Relaxed structures: Ge0.90625Sn0.09375/Si0.96875Sn0.03125 on Si0.71875Ge0.28125(001)

Each layer is strained to the substrate's lattice, and an alloy is one quasirandom cell.

Bulk Si0.96875Sn0.03125, strained in its (001) plane (Si0.96875Sn0.03125), relaxed in r2SCAN+rVV10:
{"group": "P-4m2", "cell": {"a": 7.768, "c": 10.887}, "sites": [["Si", "1a", 0, 0, 0], ["Si", "1b", 0.5, 0.5, 0], ["Si", "1d", 0, 0, 0.5], ["Si", "2g", 0, 0.5, 0.4994], ["Si", "2g", 0, 0.5, 0.9998], ["Si", "4j", 0, 0.2475, 0.1225], ["Si", "4j", 0, 0.2497, 0.6247], ["Si", "4k", 0.2352, 0.5, 0.3659], ["Si", "4k", 0.2501, 0.5, 0.8751], ["Si", "8l", 0.2475, 0.2476, 0.2474], ["Sn", "1c", 0.5, 0.5, 0.5]]}

A superlattice of the two layers (45 Ge, 47 Si and 4 Sn atoms), relaxed in r2SCAN:
96
Lattice="7.7683 0 0 0 7.7683 0 0 0 34.0944" pbc="T T T"
Ge 7.749 0.001 0.722
Ge 3.897 3.884 0.748
Ge 3.903 7.765 0.714
Ge 7.756 3.88 0.756
Ge 1.947 0.004 2.136
Ge 1.947 3.877 2.196
Ge 5.823 3.887 2.23
Ge 5.822 7.761 2.211
Ge 1.957 1.91 3.62
Ge 1.941 5.855 3.598
Ge 5.816 1.935 3.673
Ge 5.825 5.829 3.692
Ge 0.026 1.913 5.077
Ge 3.863 1.915 5.128
Ge 0.046 5.846 5.1
Ge 3.835 5.848 5.1
Ge 0.108 3.865 6.486
Ge 3.772 3.894 6.524
Ge 0.026 0.011 6.584
Ge 3.864 7.75 6.621
Sn 5.842 3.94 8.01
Ge 5.848 7.731 8.022
Ge 1.927 0.021 8.107
Ge 1.921 3.853 8.089
Ge 1.87 5.819 9.512
Ge 1.938 1.94 9.63
Ge 5.932 5.922 9.594
Sn 5.809 1.869 9.728
Sn 3.877 5.845 11.111
Ge 0.04 5.851 11.106
Ge 0.106 1.931 11.219
Ge 3.76 1.924 11.244
Ge 0.025 3.914 12.607
Ge 0.051 7.749 12.647
Ge 3.834 0.051 12.747
Ge 3.861 3.832 12.704
Ge 5.849 0.017 14.096
Ge 1.919 3.9 14.14
Ge 5.85 3.869 14.085
Ge 1.917 7.758 14.195
Ge 5.828 5.821 15.537
Ge 5.856 1.949 15.569
Ge 1.914 1.958 15.602
Ge 1.937 5.814 15.622
Ge 3.896 1.953 17.018
Ge 3.907 5.818 17.035
Ge 7.742 5.817 17.043
Ge 7.757 1.953 17.07
Si 3.903 0.005 18.415
Si 3.895 3.881 18.444
Si 7.748 7.763 18.435
Si 7.756 3.891 18.465
Si 1.946 7.766 19.734
Si 5.821 0.002 19.805
Si 1.946 3.887 19.794
Si 5.82 3.884 19.819
Si 1.943 1.909 21.111
Si 1.946 5.86 21.116
Si 5.823 1.939 21.171
Si 5.82 5.83 21.17
Si 0.025 1.917 22.494
Si 3.857 1.917 22.497
Si 0.024 5.851 22.492
Si 3.859 5.851 22.501
Si 0.118 3.884 23.786
Si 3.764 3.883 23.791
Si 0.004 -0.001 23.896
Si 3.879 0 23.9
Si 1.94 -0.001 25.26
Si 5.826 0 25.267
Si 1.94 3.884 25.252
Sn 5.826 3.883 25.259
Si 1.94 1.937 26.621
Si 1.941 5.829 26.62
Si 5.826 1.823 26.731
Si 5.826 5.944 26.73
Si 0.024 1.917 28.024
Si 3.858 1.917 28.023
Si 0.024 5.849 28.023
Si 3.858 5.849 28.023
Si 0.003 3.883 29.351
Si 3.879 3.883 29.351
Si 0.033 7.767 29.403
Si 3.849 7.767 29.403
Si 1.941 3.882 30.719
Si 5.826 3.883 30.701
Si 5.826 7.766 30.717
Si 1.941 7.767 30.782
Si 5.826 1.948 32.064
Si 1.941 1.956 32.103
Si 1.94 5.809 32.101
Si 5.828 5.817 32.067
Si 3.898 1.952 33.43
Si 7.753 1.952 33.432
Si 3.895 5.813 33.428
Si 7.757 5.813 33.436
